Relaxed surfaces of PdSe2Na2 (Cmc21)

Miller indices refer to the conventional cell with roughly a = 3.7 Å, b = 10.8 Å, c = 11.3 Å. A slab's termination, or an adsorbate's site, needn't be the most stable one. Unless it was free, the lattice is the bulk crystal's, which may come from another functional.

A (001) slab (4 Na, 2 Pd and 4 Se atoms), relaxed in r2SCAN+rVV10 with the first 4 atoms held:
10
Lattice="3.6972 0 0 1.8486 5.3151 0 0 0 23.567" pbc="T T F"
Na 3.697 4.653 10.536
Se 1.849 2.384 10.552
Na 3.697 1.864 13.015
Se 3.697 4.818 13.438
Se 1.849 0.581 7.733
Na 1.849 3.565 7.738
Pd 3.697 1.441 9.162
Pd 1.849 3.842 14.779
Na 1.849 0.698 16.142
Se 3.697 2.997 16.194

A (010) slab (12 Na, 6 Pd and 12 Se atoms), relaxed in r2SCAN+rVV10:
30
Lattice="3.6972 0 0 0 11.2094 0 0 0 30.2181" pbc="T T F"
Se 0 4.464 7.298
Na 1.849 2.461 8.056
Pd 1.849 5.669 8.395
Na 0 9.687 9.252
Se 0 6.965 9.434
Se 0 1.251 10.035
Na 0 4.271 10.419
Pd 1.849 0.003 11.139
Na 1.849 7.321 11.664
Se 0 9.943 12.209
Se 1.849 4.082 12.722
Na 0 1.674 13.243
Pd 0 5.474 13.634
Na 1.849 9.758 14.475
Se 1.849 6.846 14.568
Se 1.849 1.241 15.65
Na 1.849 4.154 15.743
Pd 0 11.079 16.584
Na 0 7.279 16.975
Se 1.849 9.687 17.496
Se 0 4.339 18.009
Na 1.849 1.717 18.554
Pd 1.849 5.608 19.079
Na 0 9.876 19.799
Se 0 6.855 20.183
Se 0 1.36 20.784
Na 0 4.082 20.966
Pd 1.849 0.064 21.823
Na 1.849 8.065 22.162
Se 0 10.069 22.92

A (021) slab (12 Na, 6 Pd and 12 Se atoms), relaxed in r2SCAN+rVV10 with the first 12 atoms held:
30
Lattice="3.6972 0 0 1.8486 12.4057 0 0 0 28.9742" pbc="T T F"
Na 3.697 1.902 11.959
Na 3.697 10.968 12.213
Se 3.697 8.275 13.306
Na 3.697 5.336 13.417
Se 1.849 11.925 14.27
Pd 1.849 1.156 14.529
Pd 1.849 7.462 14.745
Se 3.697 2.786 14.81
Na 3.697 9.923 15.795
Se 3.697 6.627 16.176
Na 1.849 4.179 16.762
Na 3.697 0.84 17.015
Na 1.849 8.553 7.754
Se 1.849 5.803 8.279
Na 1.849 3.017 8.735
Se 3.697 9.635 9.525
Pd 1.849 11.291 9.678
Pd 3.697 5.183 9.811
Se 1.849 0.506 9.949
Na 1.849 7.552 11.065
Se 1.849 4.433 11.311
Se 1.849 10.504 18.014
Na 1.849 7.629 18.175
Se 1.849 1.793 19.116
Pd 3.697 3.436 19.392
Pd 3.697 9.763 19.506
Se 1.849 5.072 19.601
Na 1.849 12.237 20.347
Se 1.849 9.168 21.041
Na 3.697 6.803 21.053

A (011) slab (12 Na, 6 Pd and 12 Se atoms), relaxed in r2SCAN+rVV10 with the first 10 atoms held:
30
Lattice="3.6972 0 0 0 15.4484 0 0 0 27.6504" pbc="T T F"
Se 0 7.552 12.422
Se 0 11.628 12.527
Pd 1.849 5.916 12.662
Se 0 4.28 12.924
Se 1.849 0.512 13.143
Na 1.849 9.483 13.844
Na 1.849 13.201 14.162
Pd 0 0.186 14.764
Na 1.849 2.851 14.996
Na 0 6.388 15.123
Na 0 14.568 7.769
Se 1.849 3.907 8.486
Pd 0 2.301 8.842
Se 1.849 0.649 9.171
Se 0 12.13 9.23
Na 0 5.353 10.178
Na 0 9.595 10.464
Pd 1.849 11.945 10.874
Na 0 14.573 11.172
Na 1.849 2.699 11.252
Se 1.849 11.16 16.222
Se 1.849 15.321 16.434
Pd 0 9.546 16.535
Se 0 4.135 16.766
Se 1.849 7.918 16.788
Na 0 13.059 17.197
Na 0 1.642 18.131
Pd 1.849 3.976 18.438
Na 0 6.422 18.646
Se 0 3.831 20.065
